Relaxed structures from a DFT study of Cl on O's site in amorphous In-Ga-Zn oxide (In:Ga:Zn = 2:3:1)

They can include metastable forms and reference structures, such as a clean host or a free molecule. Learned potentials proposed many of the starting structures, and made any amorphous part.

A periodic cell (ClGa36In24O101Zn12, charge +1), relaxed in r2SCAN:
174
Lattice="12.9451 0 0 0 12.9451 0 0 0 12.9451" pbc="T T T"
Ga 3.484 9.141 0.044
In 0.047 3.365 0.114
Ga 12.512 6.711 0.288
O 10.276 9.167 0.268
O 0.347 1.228 0.356
O 5.68 0.085 0.492
In 7.766 0.253 0.639
O 7.124 3.391 0.605
O 0.713 11.492 0.554
O 1.871 3.881 0.848
O 6.471 6.438 0.93
O 9.348 1.75 0.97
Zn 5.361 3.273 1.111
O 6.908 9.282 1.432
In 2.037 0.762 1.475
Cl 1.53 6.674 1.501
O 0.012 9.175 1.455
O 3.96 2.137 1.736
O 4.226 4.796 1.654
In 8.122 7.581 1.69
In 11.197 1.137 1.756
O 11.534 6.964 1.822
O 8.89 5.311 1.882
Ga 11.035 8.875 1.923
O 3.103 9.437 1.911
O 11.882 3.132 1.967
O 8.435 11.782 2.012
Ga 8.138 2.768 2.055
Ga 12.837 11.243 2.229
Ga 2.836 3.596 2.418
In 10.872 5.024 2.443
In 5.209 0.538 2.535
O 7.113 1.316 2.479
O 11.119 10.694 2.475
Ga 1.451 8.854 2.632
Zn 5.535 5.951 2.676
Ga 7.17 10.601 2.667
O 12.785 0.079 2.793
O 3.172 12.556 2.84
O 9.556 8.406 2.945
Ga 3.773 10.768 3.05
O 5.522 11.365 3.08
O 1.823 2.114 3.217
O 6.483 4.207 3.424
O 1.041 10.483 3.463
Zn 0.086 2.968 3.632
O 9.041 3.382 3.569
O 10.428 0.77 3.745
Ga 8.197 5.136 3.72
O 7.284 6.779 3.673
In 9.734 11.713 3.698
O 2.297 4.706 3.86
O 12.25 4.724 4.004
Zn 0.791 5.901 4.144
O 1.076 7.798 4.063
O 8.211 10.401 4.219
O 4.614 6.585 4.297
O 4.908 1.599 4.438
O 9.826 5.934 4.5
Ga 12.331 0.164 4.66
Ga 9.685 7.797 4.654
In 2.81 0.899 4.765
Ga 5.704 3.278 4.769
O 3.307 10.245 4.798
In 9.238 1.918 5.111
Ga 3.441 5.463 5.087
O 12.549 1.902 5.197
Ga 1.568 10.837 5.196
O 11.281 11.708 5.243
O 11.222 8.706 5.27
O 1.143 12.594 5.342
O 7.949 0.301 5.406
O 5.913 9.219 5.415
Ga 0.049 8.196 5.54
In 6.171 7.162 5.558
O 4.441 4.103 5.816
In 11.25 5.002 5.915
Ga 7.571 9.963 5.859
O 8.403 8.129 5.989
Ga 4.724 10.598 6.009
O 4.063 12.513 6.016
O 6.899 2.761 6.11
O 12.842 6.479 6.087
In 5.948 0.672 6.163
O 10.005 3.404 6.305
O 0.762 9.686 6.431
O 2.516 6.227 6.485
O 6.43 11.427 6.479
O 2.375 1.995 6.598
O 7.418 5.553 6.6
Ga 0.54 2.328 6.733
In 11.256 10.283 6.714
O 0.062 4.077 6.897
O 9.021 10.709 7.048
Ga 8.427 12.548 7.078
O 9.859 0.753 7.265
Ga 8.557 6.786 7.379
Zn 3.713 3.325 7.512
Ga 6.846 4.014 7.507
Ga 1.015 5.563 7.456
O 10.271 6.152 7.489
O 5.422 7.275 7.613
Zn 3.131 0.403 7.702
O 4.875 1.528 7.814
O 4.385 10.169 7.831
Zn 3.688 6.62 7.965
O 12.876 1.375 8.167
In 9.978 2.745 8.231
O 11.056 8.794 8.324
O 2.154 11.846 8.342
O 7.18 0.058 8.408
In 2.37 9.8 8.399
Zn 5.748 11.466 8.414
O 5.279 4.373 8.472
O 2.403 4.62 8.547
O 11.857 11.368 8.489
Zn 0.479 12.536 8.729
O 8.029 3.297 8.793
Ga 11.336 6.897 8.797
O 8.035 7.804 8.787
O 0.206 6.537 8.856
Zn 10.557 12.768 8.869
In 8.958 9.659 9.011
O 3.049 7.948 9.232
In 5.993 8.431 9.197
O 11.321 4.018 9.342
O 6.955 10.317 9.402
O 0.674 9.371 9.548
Ga 5.019 1.364 9.654
O 3.181 1.514 9.682
Ga 11.895 9.922 9.747
O 10.427 1.425 9.867
In 12.393 2.286 9.978
O 9.477 11.581 9.971
Ga 2.142 4.396 10.325
Ga 5.341 4.389 10.302
In 7.555 12.313 10.382
O 10.631 6.455 10.485
In 1.329 7.606 10.454
O 5.344 12.646 10.475
O 5.974 2.648 10.611
Ga 7.841 2.754 10.58
O 0.481 0.333 10.675
O 10.224 9.27 10.651
O 1.217 2.945 11.036
Ga 10.769 4.612 11.049
Ga 2.093 1.235 11.084
O 3.772 4.322 11.22
O 6.331 5.561 11.276
O 6.223 8.485 11.284
O 8.983 4.002 11.372
O 1.564 5.788 11.43
O 8.124 1.134 11.455
O 12.19 10.818 11.469
O 11.439 2.843 11.802
Ga 10.269 7.812 11.787
Zn 10.04 1.511 11.897
O 12.44 7.987 11.936
O 1.939 9.092 12.042
In 9.995 10.93 12.115
Ga 4.551 12.347 12.192
Ga 5.777 7.043 12.267
O 7.889 11.379 12.262
Ga 12.732 12.592 12.276
O 2.946 0.328 12.44
O 4.607 10.527 12.543
Ga 0.313 9.717 12.595
Zn 6.559 9.951 12.56
O 11.784 5.141 12.704
O 8.853 7.026 12.656
O 4.022 7.366 12.723
In 7.952 5.149 12.788
O 10.92 12.805 12.796
In 3.108 5.433 12.908

A periodic cell (ClGa36In24O101Zn12, charge +1), relaxed in HSE06:
174
Lattice="12.9451 0 0 0 12.9451 0 0 0 12.9451" pbc="T T T"
Ga 3.472 9.138 0.029
In 0.041 3.342 0.122
O 10.283 9.176 0.24
Ga 12.518 6.704 0.257
O 0.39 1.222 0.371
O 5.675 0.039 0.514
O 0.686 11.468 0.538
In 7.753 0.242 0.641
O 7.128 3.416 0.613
O 1.855 3.891 0.863
O 9.333 1.727 0.969
O 6.483 6.424 0.957
Zn 5.372 3.3 1.148
O 0.001 9.152 1.428
In 2.103 0.832 1.453
Cl 1.519 6.673 1.484
O 6.915 9.28 1.457
O 3.959 2.151 1.742
O 4.213 4.812 1.652
In 8.116 7.578 1.694
In 11.16 1.138 1.778
O 11.526 6.947 1.779
O 8.906 5.272 1.882
Ga 11.033 8.861 1.893
O 3.095 9.439 1.892
Ga 8.142 2.762 2.043
O 11.858 3.123 1.959
O 8.407 11.794 2.033
Ga 12.823 11.258 2.209
O 7.08 1.333 2.437
Ga 2.831 3.625 2.426
In 10.881 5.036 2.434
In 5.205 0.534 2.542
O 11.121 10.668 2.475
Ga 1.438 8.86 2.601
Zn 5.528 5.949 2.709
Ga 7.152 10.607 2.684
O 12.723 0.078 2.792
O 3.169 12.576 2.817
O 9.565 8.376 2.925
Ga 3.742 10.781 3.03
O 5.498 11.361 3.081
O 1.828 2.134 3.219
O 6.458 4.217 3.446
O 1.056 10.502 3.407
Zn 0.065 2.954 3.626
O 8.998 3.355 3.582
Ga 8.197 5.117 3.705
O 7.307 6.77 3.676
In 9.743 11.691 3.679
O 10.382 0.759 3.751
O 2.325 4.742 3.871
O 12.248 4.727 3.979
O 1.047 7.811 4.029
Zn 0.799 5.9 4.152
O 8.216 10.396 4.215
O 4.907 1.6 4.433
O 4.648 6.576 4.364
O 9.818 5.917 4.501
Ga 9.659 7.78 4.64
Ga 12.321 0.154 4.659
In 2.798 0.902 4.756
Ga 5.694 3.276 4.789
O 3.283 10.256 4.775
In 9.23 1.912 5.123
Ga 3.459 5.457 5.127
O 12.548 1.887 5.193
Ga 1.535 10.823 5.158
O 11.261 11.708 5.235
O 11.178 8.678 5.276
O 1.138 12.582 5.314
O 7.914 0.331 5.432
O 5.907 9.226 5.408
Ga 0.01 8.182 5.501
In 6.222 7.183 5.566
O 4.417 4.071 5.832
Ga 7.559 9.977 5.849
In 11.264 4.994 5.897
O 8.381 8.113 5.988
Ga 4.702 10.615 5.975
O 4.049 12.53 5.983
O 6.877 2.77 6.13
O 12.877 6.466 6.058
In 5.925 0.677 6.164
O 10.029 3.388 6.303
O 0.641 9.718 6.35
O 2.547 6.224 6.536
O 6.414 11.431 6.452
O 2.359 1.974 6.583
O 7.41 5.56 6.642
Ga 0.535 2.33 6.73
In 11.304 10.279 6.691
O 0.061 4.08 6.851
O 9.01 10.709 7.034
Ga 8.413 12.547 7.075
O 9.836 0.754 7.269
Ga 8.596 6.767 7.368
Zn 3.692 3.33 7.547
Ga 6.843 4.006 7.53
Ga 1.025 5.535 7.473
O 10.31 6.153 7.466
Zn 3.138 0.407 7.682
O 5.504 7.361 7.658
O 4.876 1.491 7.831
O 4.325 10.239 7.777
Zn 3.698 6.929 7.861
O 12.866 1.405 8.176
In 9.988 2.744 8.229
O 11.071 8.808 8.315
Zn 5.79 11.382 8.387
O 2.154 11.914 8.442
O 7.177 12.944 8.423
O 5.287 4.351 8.496
O 2.297 4.486 8.546
O 11.849 11.376 8.477
In 2.428 9.909 8.566
Zn 0.448 12.566 8.742
O 8.046 3.284 8.795
O 0.208 6.547 8.841
Ga 11.34 6.909 8.793
O 8.17 7.767 8.82
Zn 10.541 12.773 8.862
In 9.005 9.678 8.976
O 3.041 8.024 9.276
In 6.186 8.31 9.31
O 11.321 4.007 9.351
O 6.989 10.256 9.4
O 0.672 9.379 9.538
Ga 5.027 1.348 9.67
O 3.205 1.556 9.721
Ga 11.899 9.936 9.737
O 10.439 1.431 9.86
In 12.395 2.293 9.992
O 9.474 11.581 9.971
Ga 2.139 4.373 10.331
Ga 5.338 4.375 10.319
In 1.309 7.606 10.437
In 7.555 12.301 10.389
O 10.639 6.457 10.479
O 5.361 12.641 10.5
O 5.99 2.643 10.612
Ga 7.853 2.749 10.579
O 10.229 9.275 10.635
O 0.478 0.347 10.692
Ga 10.774 4.608 11.049
Ga 2.096 1.235 11.087
O 1.21 2.938 11.065
O 3.768 4.329 11.229
O 6.322 5.568 11.282
O 8.13 1.126 11.448
O 8.983 4.009 11.371
O 1.584 5.798 11.403
O 6.284 8.449 11.357
O 12.186 10.825 11.451
O 11.437 2.83 11.811
Ga 10.259 7.817 11.768
Zn 10.045 1.491 11.891
O 12.443 7.984 11.914
O 1.933 9.099 12.022
In 10.01 10.933 12.09
Ga 4.555 12.333 12.195
Ga 5.765 7.018 12.315
O 7.907 11.381 12.263
Ga 12.74 12.603 12.29
O 2.957 0.32 12.434
O 4.607 10.507 12.516
Ga 0.302 9.715 12.578
Zn 6.568 9.96 12.595
O 11.822 5.127 12.667
O 8.875 7.014 12.679
O 4.018 7.361 12.734
In 7.964 5.151 12.787
O 10.93 12.801 12.806
In 3.087 5.431 12.903

A periodic cell (Ga36In24O102Zn12), relaxed in r2SCAN:
174
Lattice="12.9451 0 0 0 12.9451 0 0 0 12.9451" pbc="T T T"
Ga 3.484 9.201 0.036
In 12.935 3.466 0.188
O 0.264 1.301 0.328
In 2.851 5.7 0.26
O 10.294 9.191 0.312
O 11.906 5.296 0.385
O 5.699 0.117 0.476
In 7.788 0.238 0.637
O 7.117 3.439 0.591
Ga 12.747 6.897 0.649
O 0.743 11.59 0.558
O 9.35 1.775 0.933
O 6.471 6.451 0.914
Zn 5.321 3.421 1.024
O 1.757 4.036 1.031
O 0.066 9.254 1.417
O 6.897 9.301 1.434
In 1.859 0.627 1.52
O 1.476 6.909 1.515
O 4.02 2.204 1.708
O 4.195 4.881 1.682
In 8.101 7.589 1.685
In 11.2 1.105 1.757
O 8.903 5.366 1.894
O 3.153 9.419 1.896
Ga 8.103 2.77 2.026
Ga 10.98 8.927 2.007
O 8.483 11.764 2.002
O 11.856 3.057 2.051
O 11.654 7.181 2.157
Ga 12.904 11.143 2.24
In 10.935 5.1 2.341
Ga 2.874 3.539 2.428
In 5.194 0.588 2.5
O 7.147 1.283 2.479
Ga 1.516 8.655 2.526
O 11.155 10.706 2.534
Zn 5.515 5.959 2.726
Ga 7.175 10.624 2.666
O 12.834 0.012 2.78
O 3.176 12.548 2.823
O 9.443 8.477 2.979
Ga 3.778 10.758 3.043
O 5.523 11.391 3.054
O 1.83 2.06 3.202
Zn 0.917 5.924 3.304
O 6.455 4.207 3.444
O 1.124 10.351 3.426
O 9.001 3.382 3.53
O 10.455 0.742 3.734
Zn 0.114 3.032 3.656
Ga 8.197 5.143 3.706
O 7.23 6.763 3.688
In 9.744 11.7 3.733
O 2.298 4.658 3.835
O 12.347 4.862 3.928
O 1.192 7.683 4.068
O 4.55 6.579 4.348
O 8.168 10.473 4.252
O 4.893 1.608 4.438
O 9.809 5.921 4.521
Ga 9.709 7.781 4.645
Ga 12.379 0.133 4.651
In 2.812 0.866 4.761
Ga 5.632 3.317 4.791
O 3.357 10.235 4.804
In 9.24 1.932 5.027
Ga 3.32 5.487 5.116
O 12.613 1.875 5.175
O 11.271 8.685 5.185
Ga 1.582 10.742 5.158
O 11.297 11.711 5.271
O 1.173 12.514 5.321
O 7.973 0.341 5.445
Ga 0.091 8.056 5.474
O 5.934 9.198 5.485
In 6.117 7.133 5.595
O 4.36 4.126 5.849
In 11.307 5.023 5.868
Ga 7.598 9.935 5.888
O 8.434 8.117 5.991
Ga 4.745 10.597 6.027
O 4.08 12.51 6.026
O 6.823 2.781 6.13
In 5.952 0.691 6.17
O 10.095 3.35 6.234
O 0.747 9.615 6.386
O 2.461 6.249 6.549
O 12.644 6.604 6.455
O 6.448 11.438 6.488
O 2.384 1.959 6.615
O 7.365 5.55 6.634
Ga 0.556 2.328 6.729
In 11.349 10.223 6.686
O 0.127 4.088 6.835
O 9.037 10.683 7.062
Ga 8.441 12.515 7.09
O 9.898 0.671 7.337
Ga 8.542 6.774 7.377
Ga 6.791 4.013 7.541
Ga 0.99 5.576 7.519
O 10.209 6.071 7.53
Zn 3.676 3.323 7.56
Zn 3.134 0.361 7.696
O 5.369 7.254 7.655
O 4.855 1.498 7.846
O 4.388 10.175 7.854
Zn 3.656 6.548 8.052
O 12.887 1.405 8.181
In 9.951 2.641 8.155
O 11.046 8.777 8.299
O 7.205 0.047 8.426
In 2.372 9.779 8.436
Zn 5.767 11.467 8.42
O 2.148 11.831 8.389
O 5.24 4.354 8.54
O 11.878 11.35 8.495
O 2.415 4.656 8.665
Ga 11.387 6.889 8.69
Zn 0.479 12.563 8.75
O 8.005 3.214 8.751
O 8.011 7.801 8.782
O 0.206 6.436 9.013
In 8.979 9.622 9.03
Zn 10.584 12.738 8.956
O 11.263 3.961 9.156
In 5.978 8.427 9.211
O 3.025 7.936 9.284
O 6.966 10.309 9.419
O 0.645 9.326 9.548
Ga 4.974 1.37 9.683
O 3.151 1.566 9.736
Ga 11.886 9.912 9.747
O 10.502 1.419 9.942
In 12.417 2.356 9.982
O 9.486 11.534 10.01
Ga 5.264 4.41 10.389
In 7.554 12.298 10.393
Ga 7.765 2.724 10.542
Ga 2.172 4.466 10.475
O 10.7 6.424 10.471
In 1.297 7.593 10.513
O 5.33 12.658 10.485
O 0.472 0.384 10.684
O 5.912 2.66 10.653
O 10.288 9.216 10.671
Ga 10.586 4.604 10.759
Ga 2.074 1.288 11.148
O 1.2 2.996 11.11
O 8.88 4.02 11.277
O 6.348 5.593 11.253
O 6.175 8.476 11.301
O 8.127 1.138 11.431
O 3.763 4.47 11.411
O 12.199 10.844 11.475
O 1.484 5.821 11.563
O 11.394 3.162 11.748
Zn 10.048 1.633 11.91
Ga 10.434 7.77 11.857
O 1.945 9.154 12.011
O 12.449 7.949 12.071
In 9.99 10.911 12.128
Ga 4.534 12.394 12.207
Ga 5.707 7.017 12.268
O 7.881 11.371 12.27
Ga 12.698 12.625 12.264
O 2.92 0.36 12.492
O 4.604 10.574 12.526
Ga 0.321 9.749 12.576
Zn 6.537 9.947 12.559
O 8.958 7.016 12.676
In 7.965 5.19 12.773
O 3.988 7.427 12.757
O 10.891 12.833 12.778

A periodic cell (Ga36In24O102Zn12), relaxed in HSE06:
174
Lattice="12.9451 0 0 0 12.9451 0 0 0 12.9451" pbc="T T T"
Ga 3.475 9.196 0.023
In 12.93 3.454 0.195
In 2.836 5.692 0.24
O 10.297 9.203 0.285
O 0.242 1.293 0.35
O 11.937 5.29 0.395
O 5.696 0.072 0.498
In 7.778 0.219 0.639
O 7.147 3.467 0.61
Ga 12.75 6.905 0.639
O 0.731 11.593 0.552
O 9.352 1.739 0.925
O 6.483 6.43 0.931
O 1.751 4.04 1.032
Zn 5.368 3.483 1.116
O 0.063 9.25 1.389
In 1.82 0.597 1.533
O 1.475 6.912 1.494
O 6.894 9.295 1.46
O 4.178 4.925 1.682
In 8.088 7.581 1.686
In 11.195 1.099 1.756
O 4.069 2.249 1.755
O 8.925 5.355 1.896
O 3.153 9.417 1.878
Ga 8.13 2.742 2.008
O 11.835 3.047 2.042
Ga 10.954 8.917 1.984
O 8.462 11.761 2.013
O 11.643 7.189 2.128
Ga 12.888 11.126 2.217
In 10.949 5.113 2.314
O 7.133 1.284 2.442
Ga 2.873 3.545 2.421
In 5.188 0.594 2.499
Ga 1.512 8.655 2.497
O 11.151 10.677 2.539
Ga 7.157 10.627 2.683
Zn 5.497 5.968 2.768
O 3.171 12.555 2.803
O 12.807 12.937 2.773
O 9.43 8.456 2.965
Ga 3.759 10.763 3.027
O 5.505 11.39 3.054
O 1.827 2.054 3.183
Zn 0.936 5.92 3.304
O 1.143 10.362 3.373
O 8.964 3.358 3.535
O 6.426 4.218 3.465
Zn 0.093 3.019 3.646
O 10.429 0.728 3.716
Ga 8.196 5.125 3.685
O 7.24 6.753 3.686
In 9.747 11.686 3.714
O 2.323 4.67 3.838
O 12.341 4.864 3.893
O 1.163 7.696 4.039
O 8.174 10.472 4.251
O 4.899 1.595 4.439
O 4.579 6.572 4.427
O 9.787 5.908 4.535
Ga 12.383 0.113 4.646
Ga 9.67 7.765 4.638
In 2.804 0.87 4.746
Ga 5.62 3.304 4.805
O 3.337 10.234 4.78
In 9.253 1.923 5.022
Ga 3.339 5.46 5.144
Ga 1.559 10.723 5.119
O 12.613 1.852 5.164
O 11.217 8.656 5.192
O 11.275 11.714 5.261
O 1.174 12.496 5.295
Ga 0.044 8.044 5.436
O 7.96 0.373 5.472
O 5.923 9.215 5.473
In 6.178 7.162 5.598
In 11.317 5.018 5.845
O 4.329 4.077 5.859
Ga 7.579 9.959 5.88
O 8.392 8.1 5.994
Ga 4.718 10.617 5.997
O 4.063 12.52 5.985
In 5.934 0.693 6.174
O 6.793 2.781 6.151
O 10.114 3.332 6.223
O 0.634 9.636 6.293
O 12.679 6.574 6.41
O 6.428 11.453 6.46
O 2.366 1.929 6.597
O 2.489 6.228 6.589
Ga 0.55 2.324 6.721
O 7.352 5.557 6.681
In 11.395 10.222 6.66
O 0.121 4.082 6.779
O 9.015 10.685 7.052
Ga 8.437 12.522 7.091
O 9.888 0.672 7.352
Ga 8.574 6.752 7.371
Ga 0.994 5.537 7.528
O 10.245 6.075 7.505
Zn 3.635 3.335 7.599
Ga 6.783 3.999 7.559
Zn 3.146 0.347 7.656
O 5.466 7.357 7.698
O 4.328 10.258 7.806
O 4.846 1.44 7.871
Zn 3.664 6.913 7.902
In 9.966 2.639 8.146
O 12.877 1.434 8.189
O 11.068 8.794 8.284
Zn 5.813 11.387 8.395
O 7.207 12.935 8.441
O 11.881 11.36 8.486
O 2.163 11.915 8.521
O 5.241 4.326 8.554
O 8.025 3.199 8.744
O 2.268 4.491 8.656
Ga 11.387 6.902 8.687
In 2.453 9.908 8.65
O 8.155 7.759 8.828
Zn 0.454 12.6 8.771
O 0.208 6.463 8.982
In 9.029 9.643 8.995
Zn 10.576 12.742 8.961
O 11.261 3.953 9.156
O 3.028 8.012 9.332
In 6.18 8.302 9.337
O 7.002 10.249 9.417
O 0.655 9.339 9.549
Ga 4.974 1.36 9.708
Ga 11.899 9.927 9.734
O 3.181 1.655 9.817
O 10.522 1.427 9.941
In 12.422 2.372 9.994
O 9.483 11.533 10.012
Ga 5.26 4.399 10.394
In 7.549 12.289 10.401
Ga 7.776 2.719 10.533
Ga 2.161 4.434 10.468
O 10.71 6.421 10.464
In 1.28 7.586 10.493
O 5.337 12.659 10.52
O 5.933 2.661 10.648
O 0.473 0.406 10.706
Ga 10.58 4.601 10.748
O 10.309 9.222 10.651
Ga 2.078 1.3 11.177
O 1.176 2.993 11.157
O 8.87 4.037 11.262
O 6.333 5.605 11.25
O 8.133 1.132 11.419
O 3.752 4.488 11.393
O 6.235 8.446 11.381
O 1.497 5.825 11.53
O 12.206 10.849 11.463
O 11.385 3.175 11.751
Ga 10.432 7.777 11.839
Zn 10.053 1.618 11.902
O 1.945 9.164 11.987
O 12.449 7.944 12.057
In 9.996 10.912 12.104
Ga 4.524 12.39 12.221
Ga 5.693 6.992 12.312
O 7.893 11.371 12.267
Ga 12.693 12.627 12.264
O 2.912 0.358 12.521
O 4.596 10.561 12.498
Ga 0.317 9.743 12.554
Zn 6.536 9.964 12.601
O 8.979 7.008 12.691
In 7.977 5.197 12.766
O 3.979 7.423 12.757
O 10.89 12.815 12.774

A periodic cell (ClGa36In24O101Zn12, charge -1), relaxed in r2SCAN:
174
Lattice="12.9451 0 0 0 12.9451 0 0 0 12.9451" pbc="T T T"
Ga 3.503 9.12 0.051
In 0.06 3.631 0.227
Ga 12.294 6.186 0.206
O 10.303 8.953 0.297
O 0.159 1.364 0.386
O 5.739 0.075 0.53
In 7.832 0.223 0.623
O 7.269 3.513 0.643
O 0.821 11.709 0.695
O 2.058 3.745 0.769
O 9.446 1.745 0.926
O 6.42 6.485 0.999
In 1.791 0.603 1.525
Zn 5.603 3.64 1.452
Cl 1.759 6.81 1.53
O 0.069 9.238 1.479
O 6.837 9.358 1.473
O 4.207 4.959 1.737
In 8.073 7.676 1.658
In 11.304 1.188 1.754
O 8.869 5.551 1.918
O 11.731 6.873 1.937
Ga 11.105 8.728 1.942
O 3.159 9.49 1.942
O 4.283 2.354 1.965
Ga 8.247 2.741 1.99
O 8.491 11.764 2.005
O 11.868 3.205 2.098
Ga 12.84 11.167 2.233
Ga 2.913 3.558 2.39
In 5.267 0.619 2.536
O 7.247 1.305 2.503
O 11.121 10.606 2.453
In 10.796 5.053 2.609
Zn 5.41 6.22 2.692
Ga 1.527 8.848 2.669
Ga 7.176 10.662 2.7
O 12.785 0.025 2.847
O 3.205 12.603 2.842
O 9.566 8.366 2.947
Ga 3.816 10.829 3.063
O 1.847 2.064 3.172
O 5.558 11.45 3.153
O 6.424 4.251 3.433
O 9.055 3.49 3.485
Zn 0.746 5.971 3.52
O 1.05 10.457 3.505
O 10.422 0.781 3.717
Zn 0.182 3.067 3.71
Ga 8.091 5.235 3.675
O 7.16 6.856 3.738
In 9.804 11.689 3.674
O 2.19 4.644 3.804
O 12.291 4.827 4.107
O 1.049 7.77 4.097
O 8.228 10.447 4.245
O 4.457 6.661 4.34
O 4.941 1.572 4.515
O 9.771 5.935 4.517
Ga 12.374 0.173 4.697
Ga 9.699 7.813 4.677
In 2.838 0.888 4.761
Ga 5.629 3.309 4.766
O 3.341 10.271 4.813
In 9.184 1.968 4.983
Ga 3.269 5.483 5.049
O 12.613 1.91 5.215
O 11.242 8.745 5.247
Ga 1.59 10.818 5.228
O 11.307 11.721 5.258
O 1.175 12.581 5.366
O 7.989 0.358 5.497
O 5.923 9.242 5.48
In 6.054 7.167 5.598
Ga 0.048 8.139 5.582
O 4.336 4.141 5.769
Ga 7.598 9.97 5.887
In 11.24 5.01 5.96
O 8.424 8.166 5.994
O 6.865 2.808 6.072
Ga 4.737 10.623 6.056
O 4.066 12.508 6.084
In 5.97 0.692 6.211
O 10.045 3.324 6.25
O 2.401 6.262 6.471
O 12.609 6.634 6.482
O 0.806 9.65 6.456
O 6.449 11.458 6.504
O 2.392 1.98 6.611
O 7.361 5.573 6.598
In 11.25 10.303 6.745
Ga 0.563 2.333 6.78
O 0.081 4.085 6.893
O 9.027 10.711 7.089
Ga 8.472 12.552 7.142
O 9.96 0.64 7.407
O 10.168 6.135 7.433
Ga 8.489 6.816 7.377
Zn 3.748 3.325 7.494
Ga 6.874 4.01 7.502
Ga 0.97 5.582 7.497
O 5.308 7.258 7.602
Zn 3.107 0.386 7.733
O 4.877 1.54 7.846
O 4.407 10.166 7.902
Zn 3.615 6.519 7.988
In 10 2.631 8.186
O 12.92 1.423 8.252
O 11.021 8.818 8.295
O 2.107 11.806 8.325
In 2.31 9.764 8.398
Zn 5.765 11.518 8.436
O 7.211 0.079 8.461
O 5.321 4.361 8.479
O 2.475 4.641 8.528
Ga 11.375 6.923 8.61
O 11.887 11.338 8.579
O 8.036 3.161 8.712
O 7.885 7.856 8.733
Zn 0.478 12.563 8.824
O 0.188 6.408 9.002
In 5.828 8.534 9.132
In 8.944 9.602 9.078
Zn 10.592 12.72 9.052
O 11.231 3.993 9.228
O 3.015 7.937 9.206
O 6.959 10.354 9.409
O 0.625 9.283 9.572
Ga 4.996 1.343 9.686
O 3.155 1.393 9.703
Ga 11.866 9.861 9.806
O 10.506 1.42 9.988
In 12.392 2.4 10.048
O 9.493 11.499 10.05
O 10.438 6.519 10.167
Ga 2.237 4.355 10.314
Ga 5.412 4.389 10.32
In 7.57 12.263 10.429
Ga 7.822 2.658 10.519
In 1.328 7.536 10.492
O 5.35 12.647 10.536
O 5.98 2.615 10.595
O 10.252 9.181 10.71
O 0.482 0.309 10.762
Ga 10.547 4.726 10.851
O 1.25 2.944 11.003
Ga 2.083 1.249 11.15
O 8.853 3.976 11.242
O 3.845 4.235 11.213
O 6.035 8.583 11.212
O 6.367 5.563 11.301
O 1.721 5.745 11.406
O 8.16 1.091 11.473
O 12.235 10.686 11.619
O 11.432 3.183 11.811
Ga 10.117 7.578 11.773
Zn 10.114 1.633 11.938
O 12.504 7.694 11.986
O 1.953 9.082 12.046
In 10.005 10.79 12.216
Ga 5.912 7.097 12.251
O 7.904 11.314 12.303
Ga 4.536 12.399 12.263
Ga 12.707 12.525 12.324
O 8.339 7.332 12.438
O 2.96 0.436 12.549
O 10.504 5.771 12.531
Ga 0.232 9.36 12.574
Zn 6.496 9.957 12.553
O 4.563 10.579 12.599
O 4.101 7.378 12.702
In 8.124 5.244 12.768
O 10.893 12.733 12.785
In 3.21 5.413 12.896
